Relaxed structures from a DFT study of SiCl2 adsorbed on Cu(111)

They can include metastable forms and reference structures, such as a clean host or a free molecule. Learned potentials proposed many of the starting structures, and made any amorphous part.

A slab (Cl2Cu64Si), relaxed in rev-vdW-DF2 with the first 32 atoms held:
67
Lattice="10.2041 0 0 -5.102 8.837 0 0 0 22.5" pbc="T T F"
Cu 1.276 0.736 6
Cu 3.826 0.736 6
Cu 6.378 0.736 6
Cu 8.929 0.736 6
Cu 0 2.946 6
Cu 2.551 2.946 6
Cu 5.102 2.946 6
Cu 7.653 2.946 6
Cu -1.276 5.155 6
Cu 1.275 5.155 6
Cu 3.826 5.155 6
Cu 6.378 5.155 6
Cu -2.551 7.364 6
Cu 0 7.364 6
Cu 2.551 7.364 6
Cu 5.102 7.364 6
Cu 0 0 8.083
Cu 2.551 0 8.083
Cu 5.102 0 8.083
Cu 7.653 0 8.083
Cu -1.276 2.209 8.083
Cu 1.275 2.209 8.083
Cu 3.826 2.209 8.083
Cu 6.378 2.209 8.083
Cu -2.551 4.418 8.083
Cu 0 4.418 8.083
Cu 2.551 4.418 8.083
Cu 5.102 4.418 8.083
Cu -3.827 6.628 8.083
Cu -1.276 6.628 8.083
Cu 1.276 6.628 8.083
Cu 3.826 6.628 8.083
Cu 6.346 3.699 10.139
Cu -0.032 5.913 10.146
Cu 2.517 5.912 10.148
Cu -0.033 1.495 10.151
Cu 2.521 1.495 10.151
Cu 5.072 1.495 10.153
Cu 7.616 1.497 10.152
Cu -1.315 3.702 10.153
Cu 1.243 3.704 10.153
Cu 3.802 3.699 10.15
Cu -2.586 5.903 10.161
Cu 5.073 5.903 10.159
Cu -3.858 8.12 10.152
Cu -1.31 8.118 10.152
Cu 1.241 8.129 10.156
Cu 3.794 8.121 10.151
Cu 1.236 0.758 12.216
Cu 3.774 0.753 12.213
Cu 6.336 0.755 12.226
Cu 8.901 0.755 12.213
Cu -0.028 2.971 12.219
Cu 2.5 2.971 12.219
Cu 5.013 2.966 12.233
Cu 7.663 2.975 12.231
Cu -1.302 5.19 12.213
Cu 1.235 5.184 12.214
Cu 3.775 5.185 12.211
Cu 6.34 5.191 12.226
Cu -2.591 7.392 12.216
Cu -0.04 7.389 12.212
Cu 2.512 7.389 12.209
Cu 5.062 7.391 12.212
Si 6.338 2.919 14.104
Cl 6.345 1.286 15.41
Cl 6.337 4.554 15.408

A slab (Cl2Cu64Si), relaxed in rev-vdW-DF2 with the first 32 atoms held:
67
Lattice="10.2041 0 0 -5.102 8.837 0 0 0 22.5" pbc="T T F"
Cu 1.276 0.736 6
Cu 3.826 0.736 6
Cu 6.378 0.736 6
Cu 8.929 0.736 6
Cu 0 2.946 6
Cu 2.551 2.946 6
Cu 5.102 2.946 6
Cu 7.653 2.946 6
Cu -1.276 5.155 6
Cu 1.275 5.155 6
Cu 3.826 5.155 6
Cu 6.378 5.155 6
Cu -2.551 7.364 6
Cu 0 7.364 6
Cu 2.551 7.364 6
Cu 5.102 7.364 6
Cu 0 0 8.083
Cu 2.551 0 8.083
Cu 5.102 0 8.083
Cu 7.653 0 8.083
Cu -1.276 2.209 8.083
Cu 1.275 2.209 8.083
Cu 3.826 2.209 8.083
Cu 6.378 2.209 8.083
Cu -2.551 4.418 8.083
Cu 0 4.418 8.083
Cu 2.551 4.418 8.083
Cu 5.102 4.418 8.083
Cu -3.827 6.628 8.083
Cu -1.276 6.628 8.083
Cu 1.276 6.628 8.083
Cu 3.826 6.628 8.083
Cu -1.306 3.701 10.139
Cu 5.067 5.91 10.148
Cu 3.792 8.117 10.146
Cu -0.037 1.497 10.153
Cu 2.515 1.49 10.151
Cu 5.07 1.49 10.152
Cu 7.626 1.497 10.161
Cu 1.236 3.702 10.152
Cu 3.793 3.7 10.151
Cu 6.353 3.702 10.159
Cu -2.577 5.904 10.151
Cu -0.034 5.907 10.153
Cu 2.509 5.907 10.156
Cu -3.862 8.118 10.153
Cu -1.309 8.116 10.151
Cu 1.244 8.122 10.152
Cu 1.24 0.748 12.219
Cu 8.885 0.741 12.213
Cu 3.789 0.76 12.216
Cu 6.334 0.757 12.216
Cu -0.021 2.921 12.231
Cu 2.521 2.961 12.212
Cu 5.06 2.967 12.212
Cu 7.603 2.96 12.226
Cu -1.336 5.223 12.235
Cu 1.239 5.182 12.226
Cu 3.786 5.177 12.209
Cu 6.327 5.184 12.211
Cu -2.598 7.396 12.219
Cu -0.04 7.402 12.213
Cu 2.51 7.387 12.212
Cu 5.057 7.384 12.215
Si -0.629 4.099 14.104
Cl 8.153 3.295 15.41
Cl 0.799 4.892 15.409

A slab (Cl2Cu64Si), relaxed in rev-vdW-DF2 with the first 32 atoms held:
67
Lattice="10.2041 0 0 -5.102 8.837 0 0 0 22.5" pbc="T T F"
Cu 1.276 0.736 6
Cu 3.826 0.736 6
Cu 6.378 0.736 6
Cu 8.929 0.736 6
Cu 0 2.946 6
Cu 2.551 2.946 6
Cu 5.102 2.946 6
Cu 7.653 2.946 6
Cu -1.276 5.155 6
Cu 1.275 5.155 6
Cu 3.826 5.155 6
Cu 6.378 5.155 6
Cu -2.551 7.364 6
Cu 0 7.364 6
Cu 2.551 7.364 6
Cu 5.102 7.364 6
Cu 0 0 8.083
Cu 2.551 0 8.083
Cu 5.102 0 8.083
Cu 7.653 0 8.083
Cu -1.276 2.209 8.083
Cu 1.275 2.209 8.083
Cu 3.826 2.209 8.083
Cu 6.378 2.209 8.083
Cu -2.551 4.418 8.083
Cu 0 4.418 8.083
Cu 2.551 4.418 8.083
Cu 5.102 4.418 8.083
Cu -3.827 6.628 8.083
Cu -1.276 6.628 8.083
Cu 1.276 6.628 8.083
Cu 3.826 6.628 8.083
Cu -0.035 1.492 10.148
Cu -1.311 3.699 10.146
Cu -1.306 8.12 10.139
Cu 2.524 1.485 10.15
Cu 5.068 1.488 10.154
Cu 7.611 1.488 10.156
Cu 1.24 3.699 10.153
Cu 3.792 3.697 10.151
Cu 6.345 3.704 10.152
Cu -2.579 5.916 10.161
Cu -0.037 5.915 10.153
Cu 2.515 5.908 10.151
Cu 5.069 5.909 10.152
Cu -3.851 8.12 10.159
Cu 1.237 8.121 10.152
Cu 3.793 8.118 10.151
Cu 1.224 0.766 12.211
Cu 3.764 0.803 12.234
Cu 6.341 0.763 12.226
Cu 8.888 0.758 12.209
Cu -0.045 2.966 12.214
Cu 2.504 2.978 12.219
Cu 5.062 2.983 12.213
Cu 7.612 2.968 12.212
Cu -1.319 5.16 12.212
Cu 1.24 5.167 12.219
Cu 3.788 5.178 12.216
Cu 6.333 5.176 12.216
Cu -0.02 7.341 12.231
Cu -2.601 7.379 12.226
Cu 2.521 7.379 12.213
Cu 5.059 7.386 12.213
Si -0.632 8.518 14.103
Cl 5.885 0.503 15.404
Cl -2.036 7.691 15.412

A slab (Cl2Cu64Si), relaxed in rev-vdW-DF2 with the first 32 atoms held:
67
Lattice="10.2041 0 0 -5.102 8.837 0 0 0 22.5" pbc="T T F"
Cu 1.276 0.736 6
Cu 3.826 0.736 6
Cu 6.378 0.736 6
Cu 8.929 0.736 6
Cu 0 2.946 6
Cu 2.551 2.946 6
Cu 5.102 2.946 6
Cu 7.653 2.946 6
Cu -1.276 5.155 6
Cu 1.275 5.155 6
Cu 3.826 5.155 6
Cu 6.378 5.155 6
Cu -2.551 7.364 6
Cu 0 7.364 6
Cu 2.551 7.364 6
Cu 5.102 7.364 6
Cu 0 0 8.083
Cu 2.551 0 8.083
Cu 5.102 0 8.083
Cu 7.653 0 8.083
Cu -1.276 2.209 8.083
Cu 1.275 2.209 8.083
Cu 3.826 2.209 8.083
Cu 6.378 2.209 8.083
Cu -2.551 4.418 8.083
Cu 0 4.418 8.083
Cu 2.551 4.418 8.083
Cu 5.102 4.418 8.083
Cu -3.827 6.628 8.083
Cu -1.276 6.628 8.083
Cu 1.276 6.628 8.083
Cu 3.826 6.628 8.083
Cu -0.03 1.492 10.139
Cu 6.343 3.701 10.148
Cu 5.067 5.908 10.146
Cu 2.512 1.493 10.151
Cu 5.069 1.491 10.151
Cu 7.629 1.492 10.159
Cu -1.302 3.695 10.15
Cu 1.242 3.697 10.153
Cu 3.785 3.698 10.156
Cu -2.586 5.909 10.153
Cu -0.034 5.906 10.151
Cu 2.519 5.913 10.152
Cu -3.863 8.125 10.153
Cu -1.311 8.117 10.151
Cu 1.243 8.118 10.152
Cu 3.799 8.125 10.161
Cu 1.256 0.713 12.231
Cu 3.797 0.751 12.212
Cu 6.335 0.758 12.212
Cu 8.879 0.751 12.226
Cu -0.06 3.014 12.234
Cu 2.515 2.973 12.226
Cu 5.062 2.967 12.209
Cu 7.602 2.975 12.21
Cu -1.322 5.187 12.219
Cu 1.236 5.193 12.213
Cu 3.786 5.177 12.212
Cu 6.333 5.175 12.214
Cu -2.586 7.376 12.219
Cu -0.038 7.388 12.216
Cu 2.507 7.385 12.216
Cu 5.059 7.369 12.213
Si 0.654 1.895 14.104
Cl 9.433 1.089 15.405
Cl 2.074 2.693 15.413
